Relaxed structures: amorphous Ge18Sb8Se65Te9

A learned potential made each cell by melting and quenching, and DFT then relaxed it at 0 K.

A cell of the glass, with its volume free (Ge18Sb8Se65Te9), relaxed in r2SCAN+rVV10:
100
Lattice="14.7538 0 0 0 14.7538 0 0 0 14.7538" pbc="T T T"
Se 8.41 5.702 0.051
Se 7.895 13.926 0.226
Te 10.84 4.961 0.255
Ge 9.325 1.047 0.481
Ge 12.816 8.258 0.556
Se 3.169 8.736 0.566
Ge 4.732 10.511 0.863
Ge 7.091 3.868 0.972
Te 4.548 0.066 1.222
Se 11.236 0.077 1.409
Sb 12.367 11.408 1.604
Se 14.246 9.594 1.892
Se 6.841 10.049 1.851
Se 11.9 6.55 1.958
Se 8.479 2.425 2.214
Sb 12.499 2.147 2.429
Te 5.168 4.575 2.609
Se 5.953 6.974 2.607
Se 3.841 11.804 2.695
Se 14.159 0.323 3.137
Se 3.266 1.188 3.117
Se 10.591 10.489 3.224
Se 14.682 4.128 3.766
Se 8.013 6.734 3.752
Ge 5.781 10.953 3.806
Sb 0.937 7.288 3.903
Se 6.672 14.594 3.953
Se 1.665 9.75 4.481
Se 11.111 2.272 4.662
Se 11.026 4.612 4.721
Se 13.845 12.028 4.911
Ge 4.54 0.38 4.97
Se 1.778 3.287 5.012
Se 7.113 12.559 4.982
Ge 11.516 11.63 5.065
Se 3.094 6.436 5.184
Se 10.638 13.81 5.289
Se 7.441 3.469 5.45
Ge 13.246 5.009 5.505
Sb 13.18 14.505 5.542
Se 5.524 9.588 5.747
Se 13.838 7.271 5.769
Ge 3.305 8.708 5.797
Te 7.358 5.965 6.1
Se 3.55 13.32 6.113
Se 4.383 2.129 6.609
Se 11.169 9.903 6.636
Ge 0.926 3.109 7.252
Se 13.39 3.621 7.416
Se 7.561 14.678 7.514
Se 0.863 0.817 7.821
Sb 7.352 2.518 7.937
Se 10.768 6.668 7.89
Se 2.541 8.719 8.055
Sb 3.389 0.216 8.151
Se 9.958 2.678 8.226
Te 1.127 10.842 8.168
Se 2.164 4.823 8.347
Se 12.832 13.246 8.532
Te 11.684 11.139 8.876
Ge 9.77 4.853 9.116
Se 9.159 11.673 9.105
Se 7.481 5.32 9.289
Sb 9.344 14.241 9.348
Te 6.866 8.34 9.533
Se 14.065 7.652 9.846
Ge 11.792 6.965 10.003
Se 2.266 12.144 9.99
Se 5.751 10.559 10.11
Se 4.752 6.815 10.167
Se 12.646 1.425 10.511
Se 4.962 2.849 10.569
Se 2.249 4.213 10.609
Se 11.137 4.946 11.053
Se 1.595 0.631 11.196
Se 7.45 14.378 11.176
Se 3.293 8.248 11.294
Se 10.998 8.686 11.46
Se 0.135 4.415 11.678
Ge 14.529 2.078 11.837
Ge 13.355 8.781 11.828
Se 13.849 11.094 12.107
Sb 6.029 4.591 12.172
Te 1.598 11.149 12.309
Ge 6.339 10.468 12.408
Te 3.695 1.282 12.461
Ge 11.707 0.895 12.621
Se 11.065 13.352 12.565
Ge 8.687 13.299 12.841
Se 8.597 10.939 12.89
Se 9.78 2.203 13.163
Ge 4.212 7.672 13.437
Se 6.497 8.307 13.404
Se 14.072 7.302 13.539
Se 4.821 11.87 13.653
Se 4.093 5.356 13.805
Se 6.324 2.519 13.91
Se 13.635 1.34 13.951
Se 11.209 9.833 14.589
Se 2.467 0.075 14.677

A cell of the glass, with its volume free (Ge18Sb8Se65Te9), relaxed in r2SCAN+rVV10:
100
Lattice="14.6382 0 0 0 14.6382 0 0 0 14.6382" pbc="T T T"
Se 3.121 13.399 0.141
Ge 1.265 9.523 0.281
Se 11.348 5.979 0.515
Te 10.682 11.069 0.79
Se 7.948 0.199 0.929
Se 7.628 4.434 0.992
Ge 12.142 3.871 1.092
Te 11.827 13.596 1.21
Se 14.207 8.22 1.379
Ge 13.177 10.372 1.374
Se 8.937 8.283 1.495
Se 1.189 1.315 1.643
Se 4.626 1.783 1.562
Ge 0.946 3.646 1.826
Se 2.775 10.469 1.88
Se 10.465 2.459 2.001
Ge 4.507 4.123 1.966
Sb 9.933 6.232 2.689
Se 13.545 3.934 3.052
Se 6.5 4.805 3.081
Se 2.557 4.671 3.228
Se 4.811 7.491 3.301
Sb 14.059 0.782 3.466
Se 6.977 10.897 3.479
Te 2.58 8.649 3.627
Se 12.934 11.407 3.555
Sb 9.331 9.746 3.667
Se 1.385 13.561 3.938
Se 11.785 7.43 4.173
Ge 6.215 8.941 4.591
Se 10.142 14.177 4.615
Se 4.247 1.706 4.74
Se 5.701 14.524 5.16
Se 8.219 7.903 5.285
Te 0.189 11.17 5.331
Ge 2.198 0.639 5.409
Se 0.4 2.135 5.465
Se 3.891 11.537 5.455
Se 11.807 5.516 5.579
Se 8.298 2.7 5.741
Se 10.218 12.141 5.794
Ge 9.758 0.954 6.509
Se 13.21 9.49 6.56
Te 4.928 9.662 6.76
Ge 4.533 13.355 6.93
Se 2.706 4.022 6.961
Se 1.848 7.44 6.974
Se 11.674 2.256 7.119
Te 7.866 12.219 7.058
Te 10.154 5.932 7.469
Se 13.276 13.409 7.56
Se 2.607 14.549 7.601
Se 6.321 5.344 7.759
Ge 7.469 3.246 7.89
Ge 0.389 8.987 7.98
Sb 0.791 5.342 8.146
Se 1.655 10.972 8.099
Se 8.73 14.338 8.281
Ge 4.487 3.985 8.493
Ge 12.856 0.824 8.624
Se 5.62 1.901 8.592
Se 5.614 12.671 8.848
Se 10.533 9.342 8.864
Se 0.162 2.143 9.127
Se 11.584 5.662 9.516
Se 9.084 3.02 9.59
Sb 11.182 12.508 9.553
Sb 0.397 12.664 9.778
Se 6.856 8.741 9.92
Ge 12.025 7.933 10.107
Se 14.436 8.112 10.104
Se 11.601 0.321 10.536
Se 1.931 5.79 10.472
Se 3.613 4.144 10.7
Ge 8.948 9.643 10.69
Te 4.858 10.08 10.857
Se 13.12 11.35 10.873
Se 3.332 0.333 11.039
Sb 1.286 1.897 11.52
Sb 7.32 2.787 11.505
Se 9.264 11.831 11.453
Se 7.56 0.219 11.653
Se 2.049 11.354 11.66
Se 9.411 7.905 12.265
Se 11.713 8.3 12.432
Ge 2.243 13.491 12.565
Se 0.069 14.463 12.562
Se 9.294 3.4 13.171
Se 4.477 8.804 13.155
Se 2.253 8.079 13.273
Ge 6.446 0.092 13.73
Se 11.387 0.208 13.685
Se 4.904 1.911 13.83
Se 13.47 3.069 13.906
Te 5.335 12.415 14.106
Se 0.529 4.667 14.345
Se 14.489 11.345 14.284
Se 6.518 6.063 14.356
Se 4.295 5.255 14.515
Ge 9.63 1.529 14.59

A cell of the glass, with its volume free (Ge18Sb8Se65Te9), relaxed in r2SCAN+rVV10:
100
Lattice="14.6473 0 0 0 14.6473 0 0 0 14.6473" pbc="T T T"
Ge 7.371 1.595 0.089
Se 2.239 8.005 0.119
Se 0.822 14.36 0.059
Se 13.57 9.878 0.444
Se 8.162 14 0.369
Ge 14.244 3.456 0.585
Se 13.523 5.744 0.653
Se 3.142 2.586 0.779
Ge 11.405 10.775 0.759
Se 12.398 2.014 0.91
Se 2.777 11.329 1.159
Se 11.67 12.951 1.661
Sb 3.788 13.68 1.843
Se 4.374 5.38 1.882
Sb 10.753 5.05 2.048
Se 6.253 1.855 2.205
Se 1.265 2.786 2.187
Se 10.185 9.408 2.276
Ge 2.347 8.103 2.491
Se 8.498 11.059 2.46
Ge 7.29 14.402 2.566
Se 11.934 2.951 3.012
Se 4.508 7.333 3.183
Se 2.085 10.36 3.211
Se 5.803 12.693 3.242
Se 8.383 4.827 3.375
Ge 10.102 12.607 3.427
Te 0.555 6.523 3.504
Se 2.115 14.012 3.832
Se 9.111 0.039 4.02
Se 11.659 6.676 3.959
Se 12.96 0.051 4.277
Te 9.44 6.252 5.186
Te 8.028 8.661 5.249
Se 10.944 11.45 5.281
Se 3.835 2.645 5.421
Se 0.088 3.089 5.793
Te 2.102 6.213 5.806
Ge 3.412 13.841 5.781
Se 5.201 0.793 5.907
Ge 12.952 1.506 6.097
Se 11.103 3.062 6.098
Sb 12.991 12.824 6.207
Se 4.039 11.632 6.311
Te 0.5 10.013 6.715
Ge 1.978 2.203 6.883
Se 8.445 13.046 7.164
Se 0.101 6.45 7.361
Se 1.865 14.555 7.439
Se 9.042 8.924 7.536
Se 12.878 9.452 7.64
Se 12.579 0.109 7.951
Ge 11.523 3.83 8.296
Se 8.168 2.147 8.414
Se 7.78 5.799 8.518
Se 11.333 6.138 8.468
Se 5.85 9.956 8.582
Se 1.943 9.346 8.724
Se 12.152 11.5 8.741
Te 5.705 4.41 8.932
Se 4.152 6.47 8.926
Sb 3.689 11.347 8.899
Sb 9.437 11.422 8.938
Se 2.324 3.296 8.994
Ge 0.456 4.766 9.027
Ge 7.967 14.432 9.023
Se 13.44 3.093 9.475
Se 9.931 2.766 9.826
Se 5.698 14.177 9.756
Sb 9.537 5.748 10.551
Se 9.316 8.442 10.564
Se 9.518 13.732 10.614
Sb 5.976 8.469 10.726
Se 0.915 0.21 10.824
Se 0.635 6.174 10.955
Ge 2.975 6.564 11.042
Se 12.933 8.941 11.422
Se 3.48 8.817 11.597
Se 2.998 0.905 11.723
Se 7.247 4.976 11.871
Se 6.879 10.608 12.036
Sb 6.53 13.75 12.216
Se 1.303 11.2 12.336
Ge 10.762 8.928 12.382
Se 12.716 12.8 12.549
Ge 0.366 13.369 12.586
Se 3.777 5.072 12.725
Se 6.028 1.68 12.792
Ge 13.714 10.641 12.838
Se 0.282 3.172 13.006
Te 11.991 5.467 13.106
Se 4.27 12.836 13.256
Se 10.06 10.939 13.417
Ge 1.88 1.576 13.695
Se 10.41 7.192 14.003
Te 5.447 10.663 14.155
Te 7.466 5.126 14.33
Se 6.226 7.795 14.252
Ge 4.189 6.651 14.485
Se 9.194 3.098 14.551

A cell of the glass, with its volume free (Ge18Sb8Se65Te9), relaxed in r2SCAN+rVV10:
100
Lattice="14.6127 0 0 0 14.6127 0 0 0 14.6127" pbc="T T T"
Se 4.046 6.648 0.018
Se 6.684 9.489 0.034
Se 12.793 8.073 0.407
Ge 4.452 8.93 0.59
Se 10.054 10.362 0.644
Se 3.628 2.554 0.938
Ge 9.188 3.231 0.883
Sb 0.925 10.443 1.053
Se 4.133 13.296 1.287
Se 0.562 0.189 1.409
Se 7.523 0.375 1.423
Se 6.98 3.62 1.638
Te 7.155 6.162 1.712
Ge 2.833 0.562 2.004
Se 1.192 8.043 1.975
Ge 11.473 9.108 2.076
Se 12.708 3.126 2.331
Se 12.589 12.458 2.285
Se 4.6 9.549 2.882
Se 10.411 3.014 2.959
Se 1.529 4.476 3.142
Se 10.137 7.431 3.139
Te 7.759 12.124 3.126
Ge 0.081 13.158 3.091
Se 1.793 11.535 3.279
Se 12.29 10.613 3.754
Ge 13.9 4.319 4.033
Te 4.08 7.284 4.043
Se 9.504 13.504 4.129
Se 13.605 6.669 4.338
Se 5.617 13.197 4.25
Se 2.975 0.842 4.382
Te 6.696 6.491 4.407
Se 4.575 2.558 4.458
Se 7.722 10.159 4.784
Ge 11.349 6.935 5.121
Sb 12.535 1.1 5.312
Te 2.934 4.344 5.293
Se 14.585 14.052 5.288
Te 10.316 4.629 5.836
Se 13.959 3.151 6.074
Se 11.155 8.962 6.285
Se 6.553 13.572 6.364
Ge 7.971 11.62 6.637
Se 10.207 12.397 6.729
Te 0.872 6.939 6.825
Se 0.297 10.376 6.819
Se 7.465 2.845 7.035
Se 2.852 13.205 7.601
Se 11.891 0.558 7.74
Se 3.89 11.074 7.68
Se 7.599 6.778 7.987
Se 1.106 1.438 8.208
Se 13.421 6.315 8.186
Se 5.278 6.691 8.194
Sb 0.317 12.645 8.168
Se 10.611 4.586 8.374
Se 4.279 2.026 8.508
Ge 8.212 4.553 8.517
Sb 12.528 8.821 8.526
Ge 1.945 9.965 8.509
Se 7.316 10.274 8.467
Se 2.195 7.639 8.955
Se 10.902 11.719 9.035
Ge 6.554 1.986 9.054
Sb 13.416 1.998 9.323
Se 7.569 14.487 9.537
Ge 9.341 10.061 9.676
Se 10.369 7.932 9.816
Sb 2.69 0.82 10.2
Se 1.003 11.216 10.285
Se 1.173 4.453 10.38
Se 7.268 3.727 10.559
Te 5.681 13.315 10.75
Sb 4.87 6.733 10.826
Se 13.704 14.486 10.84
Se 4.785 9.351 11.138
Se 10.477 2.139 11.42
Se 12.379 5.719 11.666
Se 12.201 10.132 11.748
Se 2.218 2.865 11.796
Se 7.307 6.817 11.78
Se 8.602 10.599 11.902
Ge 0.117 5.661 12.167
Ge 6.805 9.069 12.305
Ge 12.136 0.685 12.395
Se 0.953 7.889 12.423
Ge 11.559 3.79 12.799
Se 6.704 13.026 13.044
Te 13.211 11.865 13.251
Sb 10.778 8.64 13.413
Se 4.557 1.72 13.547
Se 13.189 2.369 13.744
Se 11.289 13.484 13.665
Se 2.935 10.33 14.01
Se 10.08 4.986 14.203
Se 8.92 1.187 14.267
Se 0.696 4.835 14.32
Ge 1.706 6.988 14.506
Ge 5.676 14.515 14.577

A cell of the glass, with its volume free (Ge18Sb8Se65Te9), relaxed in r2SCAN+rVV10:
100
Lattice="14.6162 0 0 0 14.6162 0 0 0 14.6162" pbc="T T T"
Se 13.728 8.453 0.208
Ge 6.56 1.714 0.542
Se 1.26 5.249 0.537
Sb 10.717 10.401 0.588
Se 5.233 12.191 0.657
Se 1.965 10.691 0.833
Sb 13.007 3.233 1.196
Se 12.099 12.539 1.228
Se 8.388 0.355 1.346
Ge 9.873 2.218 1.597
Te 4.384 7.859 1.602
Ge 14.338 6.617 1.743
Se 8.565 11.004 1.907
Se 4.93 1.814 2.233
Se 8.454 4.063 2.163
Se 12.32 5.539 2.244
Ge 3.697 11.386 2.3
Se 4.995 5.511 2.454
Se 11.408 8.989 2.756
Se 11.701 1.768 2.991
Se 14.427 10.948 3.382
Se 1.018 7.461 3.527
Se 4.849 9.609 3.457
Ge 9.296 9.509 3.596
Se 2.819 13.073 3.671
Se 1.722 3.906 3.87
Se 7.849 7.629 3.921
Se 6.68 13.151 3.966
Sb 6.633 1.137 4.101
Sb 4.115 4.52 4.801
Ge 14.412 9.094 4.842
Te 13.994 12.83 5.02
Se 11.492 12.466 5.136
Se 9.972 4.827 5.157
Se 0.798 2.377 5.381
Sb 4.628 13.156 5.549
Se 4.541 1.104 5.732
Se 12.281 4.789 5.675
Se 3.848 6.959 5.697
Se 8.897 10.623 5.688
Se 12.433 8.386 5.875
Te 11.296 1.033 6.293
Te 7.723 8.04 6.479
Se 1.475 9.56 6.527
Se 6.848 5.631 7.041
Se 0.288 6.096 7.089
Sb 11.184 10.553 7.058
Ge 8.833 4.359 7.219
Se 7.593 2.295 7.257
Ge 0.749 3.782 7.308
Ge 11.936 3.265 7.455
Ge 2.603 6.279 7.58
Se 7.326 13.381 7.816
Se 3.049 3.95 8.008
Te 14.346 10.618 8.058
Se 10.839 0.095 8.607
Ge 8.539 0.684 8.693
Se 13.838 2.796 8.828
Se 4.185 11.389 8.833
Se 10.3 8.256 8.939
Se 10.398 4.305 8.989
Se 9.062 11.481 9.241
Se 12.358 7.203 9.291
Se 3.061 7.858 9.289
Ge 5.64 13.171 9.485
Se 0.584 13.927 9.602
Se 4.569 0.671 9.69
Se 6.593 8.53 9.972
Se 13.812 8.88 9.956
Se 5.584 5.005 10.288
Ge 5.255 10.365 10.732
Se 1.341 1.138 10.892
Se 10.151 10.213 10.935
Se 8.285 1.103 11.03
Sb 1.268 11.854 11.047
Se 1.611 4.803 11.264
Ge 5.98 1.438 11.419
Sb 3.686 6.428 11.357
Se 6.399 12.256 11.547
Ge 8.3 8.705 11.623
Se 5.329 3.57 12.161
Te 13.9 1.801 12.257
Se 9.028 6.558 12.342
Se 11.211 14.037 12.27
Se 3.827 9.577 12.457
Se 13.851 11.337 12.643
Se 2.661 13.38 12.614
Se 12.735 5.257 12.803
Te 9.555 12.254 12.909
Ge 0.408 5.88 12.988
Se 0.685 8.247 13.087
Se 5.404 0.459 13.502
Te 11.361 7.421 13.487
Se 7.42 9.68 13.623
Ge 12.904 13.204 13.743
Ge 3.481 11.547 13.814
Se 10.951 2.907 14.234
Se 14.317 0.426 14.344
Se 7.474 3.859 14.613
Te 6.856 7.352 14.577

A cell of the glass, with its volume free (Ge18Sb8Se65Te9), relaxed in r2SCAN+rVV10:
100
Lattice="14.7143 0 0 0 14.7143 0 0 0 14.7143" pbc="T T T"
Se 14.164 14.551 0.098
Se 14.679 10.523 0.45
Ge 0.872 12.721 0.581
Te 2.921 3.274 0.88
Se 11.119 12.539 1.047
Ge 11.088 2.203 1.155
Se 10.154 4.414 1.309
Se 4.788 5.124 1.296
Se 4.009 9.377 1.534
Se 5.452 1.084 1.746
Se 10.915 8.947 1.841
Se 9.369 0.683 1.863
Sb 7.633 2.674 1.921
Se 0.659 7.303 1.93
Te 13.995 4.786 2.083
Se 6.372 12.491 2.091
Se 13.063 2.185 2.432
Se 1.902 12.699 2.695
Ge 11.07 11.02 2.842
Sb 0.844 10.313 2.886
Ge 5.507 10.531 3.06
Se 13.158 13.639 3.517
Ge 10.571 4.734 3.676
Se 7.136 8.878 3.663
Sb 4.771 5.272 3.912
Se 2.24 4.53 3.995
Se 12.447 6.033 4.014
Ge 1.655 6.889 3.992
Se 13.218 11.325 4.092
Se 6.842 13.409 4.215
Se 3.872 7.741 4.324
Se 1.373 1.153 4.437
Se 9.606 11.935 4.456
Se 8.525 5.578 4.574
Se 10.589 2.606 4.734
Se 4.19 11.042 5.016
Te 4.494 13.585 5.113
Se 6.678 2.187 5.176
Ge 8.567 9.953 5.266
Ge 14.539 14.357 5.348
Se 10.436 8.49 5.55
Ge 8.588 3.45 5.672
Se 0.219 7.704 5.697
Se 1.026 12.475 6.219
Sb 2.291 2.567 6.482
Se 13.07 0.708 6.873
Se 0.232 4.045 6.912
Sb 1.947 9.083 7.065
Se 7.167 10.351 7.15
Se 11.954 11.7 7.299
Se 8.994 14.002 7.279
Te 10.957 5.295 7.711
Te 5.897 2.037 7.805
Se 10.199 7.71 7.787
Se 4.879 4.373 7.897
Ge 14.196 11.832 7.927
Se 8.981 3.701 7.998
Ge 7.977 12.209 8.406
Se 2.08 0.914 8.48
Se 3.02 7.223 8.483
Se 0.082 9.705 8.735
Ge 14.486 0.64 8.768
Se 6.411 5.974 8.767
Sb 10.987 13.481 8.956
Ge 0.03 4.01 9.258
Se 5.942 13.011 9.395
Se 13.824 6.191 9.559
Se 14.47 13.22 9.839
Ge 1.408 6.545 10.099
Se 9.497 11.648 10.101
Se 13.459 2.231 10.205
Se 4.963 1.635 10.534
Se 2.022 4.277 10.518
Se 8.854 0.814 10.797
Ge 6.596 0.065 10.976
Se 9.071 4.389 11.202
Te 6.709 5.346 11.179
Se 10.109 8.265 11.181
Se 6.176 8.679 11.448
Te 5.339 11.049 11.818
Se 1.567 8.104 11.909
Se 14.032 8.73 12.015
Ge 10.029 6.203 12.373
Se 11.477 12.958 12.431
Se 13.694 13.771 12.641
Ge 8.281 8.772 12.659
Se 12.159 5.302 12.905
Se 3.809 2.47 13.238
Se 6.187 13.984 13.208
Sb 9.572 0.117 13.262
Se 11.445 1.889 13.522
Se 8.501 10.812 13.804
Se 2.76 12.898 13.801
Te 3.44 10.449 13.901
Se 7.612 2.832 14.001
Te 13.161 7.353 13.969
Ge 5.725 1.415 14.162
Se 8.625 6.946 14.162
Sb 11.068 10.422 14.272
Se 0.941 4.265 14.529
